Relaxed surfaces of Dy2Au2Sn (P42/mnm)

Miller indices refer to the conventional cell with roughly a = 7.9 Å, c = 7.6 Å. A slab's termination, or an adsorbate's site, needn't be the most stable one. Unless it was free, the lattice is the bulk crystal's, which may come from another functional.

A (101) slab with N added as an adsorbate (16 Au, 16 Dy, 1 N and 8 Sn atoms), relaxed in RPBE with the first 26 atoms held:
41
Lattice="7.9804 0 0 0 11.0766 0 0 0 25.0512" pbc="T T F"
Au 2.956 1.983 6.549
Au 1.034 7.521 6.549
Dy 1.274 4.356 6.95
Dy 2.716 9.894 6.95
Sn 0.013 1.232 7.222
Sn 3.977 6.77 7.222
Au 5.137 0.445 7.614
Au 6.834 5.983 7.614
Dy 5.456 3.421 7.672
Dy 6.514 8.959 7.672
Au 3.016 4.65 9.229
Au 0.975 10.188 9.229
Dy 2.8 1.48 9.458
Dy 1.191 7.018 9.458
Sn 0.032 3.696 9.921
Sn 3.958 9.234 9.921
Dy 6.499 0.558 10.352
Dy 5.472 6.097 10.352
Au 5.002 3.155 10.693
Au 6.968 8.693 10.693
Au 1.012 1.537 11.859
Au 2.978 7.076 11.859
Dy 2.509 4.134 12.199
Dy 1.481 9.672 12.199
Sn 4.022 0.996 12.63
Sn 7.948 6.535 12.63
Dy 6.76 3.185 13.092
Dy 5.213 8.771 13.117
Au 4.97 5.544 13.295
Au 7.014 0.066 13.397
Au 2.808 9.662 14.832
Au 1.089 4.282 14.853
Dy 2.6 6.735 14.901
Dy 1.567 1.34 15.068
Sn 7.946 8.836 15.177
Dy 6.621 5.84 15.636
Dy 4.975 0.516 15.772
Au 6.869 2.791 15.976
Sn 3.86 3.791 15.962
Au 5.012 8.266 16.02
N 3.313 1.728 16.251

A (101) slab with N added as an adsorbate (16 Au, 16 Dy, 1 N and 8 Sn atoms), relaxed in RPBE with the first 26 atoms held:
41
Lattice="7.9804 0 0 0 11.0766 0 0 0 25.0512" pbc="T T F"
Au 2.956 1.983 6.549
Au 1.034 7.521 6.549
Dy 1.274 4.356 6.95
Dy 2.716 9.894 6.95
Sn 0.013 1.232 7.222
Sn 3.977 6.77 7.222
Au 5.137 0.445 7.614
Au 6.834 5.983 7.614
Dy 5.456 3.421 7.672
Dy 6.514 8.959 7.672
Au 3.016 4.65 9.229
Au 0.975 10.188 9.229
Dy 2.8 1.48 9.458
Dy 1.191 7.018 9.458
Sn 0.032 3.696 9.921
Sn 3.958 9.234 9.921
Dy 6.499 0.558 10.352
Dy 5.472 6.097 10.352
Au 5.002 3.155 10.693
Au 6.968 8.693 10.693
Au 1.012 1.537 11.859
Au 2.978 7.076 11.859
Dy 2.509 4.134 12.199
Dy 1.481 9.672 12.199
Sn 4.022 0.996 12.63
Sn 7.948 6.535 12.63
Dy 6.786 3.253 13.094
Dy 5.127 8.799 13.098
Au 6.995 0.029 13.322
Au 5.003 5.643 13.349
N 0.301 7.317 14.828
Dy 1.448 1.3 14.854
Au 1.17 4.194 14.909
Dy 2.475 6.848 14.879
Au 2.835 9.844 14.954
Sn 4.034 3.466 15.27
Dy 5.251 0.394 15.624
Sn 7.918 9.386 15.609
Dy 6.759 6.002 15.66
Au 6.963 2.732 16.017
Au 5.041 8.388 16.07

A (101) slab (16 Au, 16 Dy and 8 Sn atoms), relaxed in RPBE with the first 26 atoms held:
40
Lattice="7.9804 0 0 0 11.0766 0 0 0 25.0512" pbc="T T F"
Au 2.956 1.983 6.549
Au 1.034 7.521 6.549
Dy 1.274 4.356 6.95
Dy 2.716 9.894 6.95
Sn 0.013 1.232 7.222
Sn 3.977 6.77 7.222
Au 5.137 0.445 7.614
Au 6.834 5.983 7.614
Dy 5.456 3.421 7.672
Dy 6.514 8.959 7.672
Au 3.016 4.65 9.229
Au 0.975 10.188 9.229
Dy 2.8 1.48 9.458
Dy 1.191 7.018 9.458
Sn 0.032 3.696 9.921
Sn 3.958 9.234 9.921
Dy 6.499 0.558 10.352
Dy 5.472 6.097 10.352
Au 5.002 3.155 10.693
Au 6.968 8.693 10.693
Au 1.012 1.537 11.859
Au 2.978 7.076 11.859
Dy 2.509 4.134 12.199
Dy 1.481 9.672 12.199
Sn 4.022 0.996 12.63
Sn 7.948 6.535 12.63
Dy 6.785 3.213 13.091
Dy 5.181 8.754 13.089
Au 7.011 0.041 13.326
Au 4.962 5.582 13.324
Dy 1.469 1.287 14.875
Au 1.145 4.259 14.93
Dy 2.52 6.822 14.876
Au 2.839 9.798 14.931
Sn 3.998 3.505 15.366
Sn 7.971 9.031 15.361
Dy 5.254 0.355 15.592
Dy 6.71 5.891 15.596
Au 6.937 2.73 15.994
Au 5.028 8.271 15.993
